Relaxed point defects in LaSCl (F-43m)

Each is one defect in a periodic cell, named by the atoms that it adds and removes. Nearby atoms may have rearranged, and its site needn't be the most stable one. Unless it was free, the lattice is the bulk crystal's, which may come from another functional.

One S vacancy (Cl16La16S15, charge +2), loosely relaxed in r2SCAN+rVV10:
47
Lattice="-6.8244 6.8244 -6.8244 6.8244 6.8244 -6.8244 -6.8244 -6.8244 -6.8244" pbc="T T T"
Cl -5.117 8.531 -15.794
Cl -8.342 5.305 -15.545
S -8.461 1.82 -15.425
S -4.998 5.049 -15.29
Cl -11.938 1.708 -14.926
La -9.982 3.66 -13.9
La -6.755 6.889 -13.68
La -6.853 0.07 -13.585
La -3.379 3.34 -13.587
Cl -11.94 -1.27 -11.948
Cl -8.993 1.703 -11.945
S -5.118 1.707 -11.949
Cl -1.24 1.709 -11.949
Cl -5.117 5.117 -11.948
S -5.119 8.529 -11.944
Cl -1.705 8.53 -11.947
S -8.459 -1.773 -11.832
S -1.774 5.182 -11.833
La -3.379 0.073 -10.316
La -6.854 3.342 -10.312
La 0.069 10.265 -10.307
La -3.478 6.888 -10.214
La -9.985 -0.252 -9.987
La -0.25 3.663 -9.988
S -4.994 -1.637 -8.603
S -5.24 5.049 -8.604
S -8.459 1.596 -8.469
Cl -5.116 1.704 -8.535
S -1.776 1.819 -8.469
S 1.589 5.187 -8.468
Cl 1.706 8.53 -8.537
Cl -8.338 -1.893 -8.348
Cl -1.895 5.305 -8.347
La 3.345 3.345 -6.853
La -6.76 -0.027 -6.764
La -3.479 3.441 -6.764
S -1.638 -1.639 -5.232
S 5.051 5.053 -5.237
Cl -5.116 -2.138 -5.122
S -5.116 1.702 -5.124
Cl -1.706 1.705 -5.124
Cl 1.707 5.117 -5.123
La -3.476 -0.026 -3.48
La 0.066 3.344 -3.388
Cl -1.894 -1.891 -1.894
S -1.773 1.591 -1.778
La -0.248 -0.246 -0.255

One S vacancy (Cl16La16S15), loosely relaxed in r2SCAN+rVV10:
47
Lattice="-6.8244 6.8244 -6.8244 6.8244 6.8244 -6.8244 -6.8244 -6.8244 -6.8244" pbc="T T T"
S -5.082 5.095 -15.336
Cl -11.939 1.707 -15.25
La -10.193 3.443 -13.689
La -6.802 6.845 -13.671
La -3.43 10.215 -13.673
La -6.839 0.021 -13.634
La -3.397 3.391 -13.635
S -8.502 -1.732 -11.912
Cl -11.942 -1.597 -11.947
Cl -8.638 1.706 -11.944
S -5.119 1.706 -11.947
Cl -1.598 1.706 -11.949
Cl -5.117 5.118 -11.948
S -1.729 5.143 -11.915
Cl -1.705 8.53 -11.948
La -3.394 0.021 -10.263
La -6.84 3.394 -10.26
La 0.021 10.254 -10.263
La -10.196 -0.036 -10.206
La -0.043 3.447 -10.203
La -3.431 6.845 -10.224
Cl 1.708 1.707 -8.65
S -5.078 -1.682 -8.557
Cl -1.667 -1.667 -8.575
S -5.153 5.095 -8.558
S -1.68 8.562 -8.561
Cl -8.489 -1.746 -8.494
S -8.502 1.673 -8.51
Cl -5.116 1.705 -8.534
S -1.732 1.736 -8.508
S 1.67 5.143 -8.513
Cl -1.746 5.158 -8.494
Cl 1.706 8.53 -8.536
La -6.805 -0.017 -6.808
La -3.431 3.432 -6.809
S -1.681 -1.677 -5.153
S 5.094 5.094 -5.155
Cl -5.114 -1.82 -5.12
S -5.115 1.702 -5.122
Cl -1.706 1.707 -5.123
S 1.707 1.707 -5.123
Cl 1.707 5.116 -5.123
La -3.425 -0.017 -3.434
La 0.018 3.388 -3.395
Cl -1.744 -1.745 -1.748
S -1.73 1.676 -1.734
La -0.037 -0.033 -0.042

One S vacancy (Cl16La16S15, charge +1, atomic moments summing to 0.4 μB), loosely relaxed in r2SCAN+rVV10:
47
Lattice="-6.8244 6.8244 -6.8244 6.8244 6.8244 -6.8244 -6.8244 -6.8244 -6.8244" pbc="T T T"
La -3.28 6.693 -16.92
S -8.483 1.771 -15.404
S -5.046 5.073 -15.314
Cl -11.937 1.71 -15.143
La -10.086 3.542 -13.794
La -6.84 0.042 -13.611
La -3.394 3.368 -13.613
S -8.486 -1.746 -11.873
Cl -11.942 -1.486 -11.944
Cl -8.759 1.704 -11.942
S -5.119 1.707 -11.947
Cl -1.477 1.705 -11.949
Cl -5.118 5.118 -11.948
S -1.747 5.158 -11.878
Cl -1.706 8.53 -11.947
La -3.394 0.044 -10.287
La -6.842 3.372 -10.283
La 0.043 10.253 -10.283
La -3.453 6.863 -10.226
La -0.136 3.54 -10.105
Cl 1.706 1.707 -8.751
S -5.04 -1.663 -8.576
Cl -1.603 -1.604 -8.641
S -5.192 5.076 -8.579
S -8.483 1.639 -8.489
Cl -5.116 1.706 -8.534
S -1.753 1.773 -8.491
S 1.633 5.161 -8.493
Cl 1.706 8.53 -8.536
Cl -8.425 -1.808 -8.432
Cl -1.806 5.22 -8.435
La -6.785 -0.017 -6.787
La 0.038 0.038 -6.848
La -3.451 3.439 -6.791
La 3.372 3.372 -6.844
S -1.663 -1.66 -5.189
S 5.075 5.076 -5.193
Cl -5.112 -1.928 -5.123
S -5.115 1.704 -5.125
Cl -1.707 1.708 -5.124
S 1.705 1.704 -5.125
Cl 1.706 5.116 -5.122
La -3.45 -0.015 -3.454
La 0.04 3.368 -3.4
Cl -1.809 -1.807 -1.811
S -1.748 1.639 -1.753
La -0.132 -0.133 -0.142
